Relaxed crystal structures

Ta5VC6 (C2/m), relaxed in r2SCAN:
{"group": "C2/m", "cell": {"a": 5.424, "b": 9.405, "c": 5.418, "beta": 109.38}, "sites": [["Ta", "2a", 0, 0, 0], ["Ta", "4g", 0, 0.337, 0], ["Ta", "4h", 0, 0.1658, 0.5], ["V", "2d", 0, 0.5, 0.5], ["C", "4i", 0.2518, 0, 0.7478], ["C", "8j", 0.2488, 0.3339, 0.7489]]}

Ta5NbC6 (C2/m), relaxed in r2SCAN:
{"group": "C2/m", "cell": {"a": 5.469, "b": 9.472, "c": 5.471, "beta": 109.49}, "sites": [["Ta", "2a", 0, 0, 0], ["Ta", "4g", 0, 0.3347, 0], ["Ta", "4h", 0, 0.1659, 0.5], ["Nb", "2d", 0, 0.5, 0.5], ["C", "4i", 0.2479, 0, 0.7518], ["C", "8j", 0.2481, 0.1683, 0.2485]]}

Nb4SiC3 (P63/mmc), relaxed in r2SCAN:
{"group": "P6_3/mmc", "cell": {"a": 3.191, "c": 22.826}, "sites": [["Nb", "4e", 0, 0, 0.1653], ["Nb", "4f", "1/3", "2/3", 0.058], ["Si", "2c", "1/3", "2/3", 0.25], ["C", "2a", 0, 0, 0], ["C", "4f", "1/3", "2/3", 0.6135]]}
